Relaxed structures from a DFT study of Nb(CO) adsorbed on Si-terminated NbSi2(10-12)

They can include metastable forms and reference structures, such as a clean host or a free molecule. Learned potentials proposed many of the starting structures, and made any amorphous part.

A slab (CNb28OSi60), relaxed in rev-vdW-DF2 with the first 45 atoms held:
90
Lattice="14.3393 0 0 -4.658 10.7008 0 0 0 25" pbc="T T F"
Si 10.837 1.617 6
Si 6.56 2.243 6.037
Si -0.275 5.184 6
Si 9.787 5.81 6.037
Si 2.952 8.751 6
Si -1.325 9.377 6.037
Si 13.782 0.504 6.487
Si 2.67 4.071 6.487
Si 5.897 7.638 6.487
Nb 8.364 0.541 6.881
Si 4.105 1.081 6.863
Nb 11.592 4.108 6.881
Si 7.332 4.648 6.863
Nb 0.479 7.674 6.881
Si 10.559 8.215 6.863
Nb 0.284 2.986 7.313
Nb 3.511 6.553 7.313
Nb 6.738 10.12 7.313
Nb 1.702 0.082 7.744
Nb 4.929 3.648 7.744
Nb 8.156 7.215 7.744
Si 9.119 3.031 7.763
Si -1.993 6.598 7.763
Si 1.234 10.165 7.763
Si 12.238 1.901 8.138
Si 1.126 5.468 8.138
Si 4.353 9.035 8.138
Si 6.803 2.023 8.588
Si 2.526 2.649 8.626
Si 10.03 5.59 8.588
Si 5.753 6.216 8.626
Si -1.082 9.157 8.588
Si 8.981 9.783 8.626
Si 9.748 0.911 9.076
Si -1.364 4.478 9.076
Si 1.863 8.045 9.076
Nb 4.331 0.947 9.47
Si 0.071 1.487 9.451
Nb 7.558 4.514 9.47
Si 3.298 5.054 9.451
Nb 10.785 8.081 9.47
Si 6.525 8.621 9.451
Nb 10.589 3.393 9.901
Nb -0.523 6.96 9.901
Nb 2.704 10.526 9.901
Nb 12.005 0.485 10.327
Si 5.093 3.43 10.327
Nb 0.888 4.064 10.305
Si 8.301 6.984 10.304
Nb 4.108 7.628 10.304
Si -2.803 10.575 10.331
Si 8.221 2.297 10.706
Si 11.465 5.846 10.705
Si 0.355 9.409 10.71
Si 9.243 9.571 11.102
Si 2.705 2.458 11.207
Si 12.849 3.033 11.186
Si 1.708 6.639 11.18
Si 4.954 10.173 11.165
Si 5.947 6.015 11.271
Si -2.171 8.495 11.632
Si 5.748 1.304 11.699
Si 8.938 4.881 11.701
Nb 3.52 4.974 12.05
Nb 0.308 1.315 12.088
Nb 6.827 8.523 12.074
Si 10.387 1.931 12.161
Si -0.654 5.484 12.211
Si 2.579 9.01 12.191
Nb 3.403 0.261 12.387
Nb 6.607 3.775 12.402
Nb 9.816 7.308 12.375
Nb 7.968 0.878 12.867
Si 1.115 3.801 12.942
Nb 11.194 4.427 12.854
Si 4.434 7.406 12.943
Nb 0.049 8.031 12.909
Si 12.143 0.347 12.987
Si 4.26 2.724 13.09
Si 7.444 6.171 13.225
Si 9.249 9.544 13.512
Si 12.861 2.659 13.609
Si 8.931 3.291 13.622
Si 1.687 6.183 13.581
Si 5.032 9.832 13.586
Si 1.101 10.372 13.622
Si -2.243 6.674 13.734
Nb -2.661 9.155 14.077
C 2.582 0.557 14.238
O 2.148 0.339 15.365

A slab (CNb28OSi60), relaxed in rev-vdW-DF2 with the first 45 atoms held:
90
Lattice="14.3393 0 0 -4.658 10.7008 0 0 0 25" pbc="T T F"
Si 10.837 1.617 6
Si 6.56 2.243 6.037
Si -0.275 5.184 6
Si 9.787 5.81 6.037
Si 2.952 8.751 6
Si -1.325 9.377 6.037
Si 13.782 0.504 6.487
Si 2.67 4.071 6.487
Si 5.897 7.638 6.487
Nb 8.364 0.541 6.881
Si 4.105 1.081 6.863
Nb 11.592 4.108 6.881
Si 7.332 4.648 6.863
Nb 0.479 7.674 6.881
Si 10.559 8.215 6.863
Nb 0.284 2.986 7.313
Nb 3.511 6.553 7.313
Nb 6.738 10.12 7.313
Nb 1.702 0.082 7.744
Nb 4.929 3.648 7.744
Nb 8.156 7.215 7.744
Si 9.119 3.031 7.763
Si -1.993 6.598 7.763
Si 1.234 10.165 7.763
Si 12.238 1.901 8.138
Si 1.126 5.468 8.138
Si 4.353 9.035 8.138
Si 6.803 2.023 8.588
Si 2.526 2.649 8.626
Si 10.03 5.59 8.588
Si 5.753 6.216 8.626
Si -1.082 9.157 8.588
Si 8.981 9.783 8.626
Si 9.748 0.911 9.076
Si -1.364 4.478 9.076
Si 1.863 8.045 9.076
Nb 4.331 0.947 9.47
Si 0.071 1.487 9.451
Nb 7.558 4.514 9.47
Si 3.298 5.054 9.451
Nb 10.785 8.081 9.47
Si 6.525 8.621 9.451
Nb 10.589 3.393 9.901
Nb -0.523 6.96 9.901
Nb 2.704 10.526 9.901
Si 5.073 3.415 10.328
Nb 0.881 4.052 10.311
Si 8.315 6.989 10.33
Si -2.793 10.545 10.316
Nb 12.002 0.49 10.421
Nb 4.138 7.659 10.43
Si 8.14 2.304 10.709
Si 11.435 5.862 10.738
Si 0.294 9.431 10.707
Si 6.013 5.952 11.145
Si 9.266 9.531 11.135
Si 2.75 2.428 11.23
Si 12.856 3.082 11.186
Si 1.739 6.652 11.216
Si 4.954 10.196 11.207
Si 5.66 1.331 11.713
Si 8.937 4.866 11.725
Si -2.184 8.429 11.693
Nb 0.373 1.372 12.023
Si 10.296 2.118 11.955
Nb 3.526 4.914 12.041
Nb 6.77 8.494 12.051
Si 2.41 9.04 12.128
Si -0.657 5.446 12.231
Nb 3.323 0.192 12.412
Nb 6.564 3.762 12.432
Nb 9.781 7.336 12.432
Nb 7.884 0.852 12.863
Si 1.176 3.741 12.95
Nb 11.172 4.402 12.905
Nb 0.041 8.002 12.876
Si 4.14 2.603 13.245
Si 4.893 6.777 13.227
Si 8.275 10.453 13.175
Si 7.382 6.204 13.259
Si -3.663 9.753 13.276
Si 12.638 2.227 13.437
Si 4.433 9.021 13.506
Si 1.626 6.091 13.58
Si -2.233 6.838 13.602
Si 0.962 10.419 13.618
Nb 10.509 0.427 13.657
Si 8.871 3.258 13.718
C 9.819 0.395 15.68
O 9.431 0.37 16.766

A slab (CNb28OSi60), relaxed in rev-vdW-DF2 with the first 45 atoms held:
90
Lattice="14.3393 0 0 -4.658 10.7008 0 0 0 25" pbc="T T F"
Si 10.837 1.617 6
Si 6.56 2.243 6.037
Si -0.275 5.184 6
Si 9.787 5.81 6.037
Si 2.952 8.751 6
Si -1.325 9.377 6.037
Si 13.782 0.504 6.487
Si 2.67 4.071 6.487
Si 5.897 7.638 6.487
Nb 8.364 0.541 6.881
Si 4.105 1.081 6.863
Nb 11.592 4.108 6.881
Si 7.332 4.648 6.863
Nb 0.479 7.674 6.881
Si 10.559 8.215 6.863
Nb 0.284 2.986 7.313
Nb 3.511 6.553 7.313
Nb 6.738 10.12 7.313
Nb 1.702 0.082 7.744
Nb 4.929 3.648 7.744
Nb 8.156 7.215 7.744
Si 9.119 3.031 7.763
Si -1.993 6.598 7.763
Si 1.234 10.165 7.763
Si 12.238 1.901 8.138
Si 1.126 5.468 8.138
Si 4.353 9.035 8.138
Si 6.803 2.023 8.588
Si 2.526 2.649 8.626
Si 10.03 5.59 8.588
Si 5.753 6.216 8.626
Si -1.082 9.157 8.588
Si 8.981 9.783 8.626
Si 9.748 0.911 9.076
Si -1.364 4.478 9.076
Si 1.863 8.045 9.076
Nb 4.331 0.947 9.47
Si 0.071 1.487 9.451
Nb 7.558 4.514 9.47
Si 3.298 5.054 9.451
Nb 10.785 8.081 9.47
Si 6.525 8.621 9.451
Nb 10.589 3.393 9.901
Nb -0.523 6.96 9.901
Nb 2.704 10.526 9.901
Nb 12.003 0.481 10.329
Si 5.087 3.435 10.317
Nb 0.891 4.056 10.31
Si 8.309 6.988 10.306
Nb 4.115 7.623 10.302
Si -2.79 10.574 10.335
Si 8.221 2.304 10.706
Si 11.455 5.85 10.7
Si 0.345 9.419 10.716
Si 9.246 9.574 11.121
Si 2.726 2.442 11.231
Si 12.852 3.035 11.188
Si 1.731 6.616 11.178
Si 4.951 10.164 11.163
Si 5.954 6.019 11.269
Si -2.176 8.46 11.632
Si 5.732 1.339 11.683
Si 8.929 4.893 11.702
Nb 3.551 4.954 12.039
Nb 0.315 1.331 12.069
Nb 6.821 8.523 12.071
Si 10.407 1.931 12.166
Si -0.645 5.474 12.214
Si 2.533 9.033 12.204
Nb 3.421 0.22 12.404
Nb 6.58 3.779 12.398
Nb 9.793 7.311 12.393
Nb 11.191 4.425 12.833
Nb 7.99 0.895 12.867
Si 4.401 7.424 12.932
Nb 0.067 8.025 12.897
Si 12.187 0.306 12.996
Si 1.172 3.758 12.953
Si 4.177 2.671 13.19
Si 7.427 6.171 13.233
Si 9.421 9.645 13.499
Si 12.796 2.616 13.609
Si 8.921 3.309 13.609
Si 1.71 6.156 13.579
Si 5.065 9.859 13.581
Si -2.288 6.715 13.68
Si 1.145 10.585 13.74
Nb -2.441 9.178 14.174
C -0.372 9.735 14.305
O -1.065 9.659 15.501

A slab (CNb28OSi60), relaxed in rev-vdW-DF2 with the first 45 atoms held:
90
Lattice="14.3393 0 0 -4.658 10.7008 0 0 0 25" pbc="T T F"
Si 10.837 1.617 6
Si 6.56 2.243 6.037
Si -0.275 5.184 6
Si 9.787 5.81 6.037
Si 2.952 8.751 6
Si -1.325 9.377 6.037
Si 13.782 0.504 6.487
Si 2.67 4.071 6.487
Si 5.897 7.638 6.487
Nb 8.364 0.541 6.881
Si 4.105 1.081 6.863
Nb 11.592 4.108 6.881
Si 7.332 4.648 6.863
Nb 0.479 7.674 6.881
Si 10.559 8.215 6.863
Nb 0.284 2.986 7.313
Nb 3.511 6.553 7.313
Nb 6.738 10.12 7.313
Nb 1.702 0.082 7.744
Nb 4.929 3.648 7.744
Nb 8.156 7.215 7.744
Si 9.119 3.031 7.763
Si -1.993 6.598 7.763
Si 1.234 10.165 7.763
Si 12.238 1.901 8.138
Si 1.126 5.468 8.138
Si 4.353 9.035 8.138
Si 6.803 2.023 8.588
Si 2.526 2.649 8.626
Si 10.03 5.59 8.588
Si 5.753 6.216 8.626
Si -1.082 9.157 8.588
Si 8.981 9.783 8.626
Si 9.748 0.911 9.076
Si -1.364 4.478 9.076
Si 1.863 8.045 9.076
Nb 4.331 0.947 9.47
Si 0.071 1.487 9.451
Nb 7.558 4.514 9.47
Si 3.298 5.054 9.451
Nb 10.785 8.081 9.47
Si 6.525 8.621 9.451
Nb 10.589 3.393 9.901
Nb -0.523 6.96 9.901
Nb 2.704 10.526 9.901
Nb 12.002 0.502 10.323
Si 5.098 3.434 10.31
Nb 0.898 4.078 10.329
Si 8.31 6.989 10.318
Nb 4.12 7.609 10.312
Si -2.809 10.56 10.314
Si 8.23 2.305 10.73
Si 11.448 5.868 10.716
Si 0.32 9.43 10.724
Si 12.841 3.079 11.186
Si 5.973 5.993 11.23
Si 1.718 6.619 11.176
Si 9.183 9.569 11.24
Si 4.957 10.2 11.193
Si 2.721 2.439 11.266
Si 5.749 1.336 11.642
Si 8.932 4.89 11.714
Si -2.175 8.473 11.703
Nb 0.315 1.392 12.042
Nb 3.569 4.946 12.02
Nb 6.766 8.518 12.047
Si 2.508 8.979 11.995
Si 10.459 1.898 12.215
Si -0.638 5.454 12.252
Nb 3.349 0.216 12.414
Nb 6.583 3.772 12.405
Nb 9.816 7.344 12.399
Nb 7.954 0.848 12.893
Nb 11.181 4.449 12.872
Si 12.311 0.229 12.954
Si 1.15 3.86 12.967
Si 4.354 7.449 12.972
Nb 0.118 8.081 12.988
Si 4.243 2.635 13.188
Si 7.411 6.209 13.202
Si -3.715 9.782 13.213
Si 12.806 2.608 13.59
Si 8.912 3.28 13.607
Si 2.037 6.314 13.589
Si -2.225 6.839 13.554
Si 5.011 9.781 13.63
Si 5.578 0 13.691
Nb 2.595 8.827 14.487
C 0.452 8.429 15.023
O 0.969 8.563 16.116
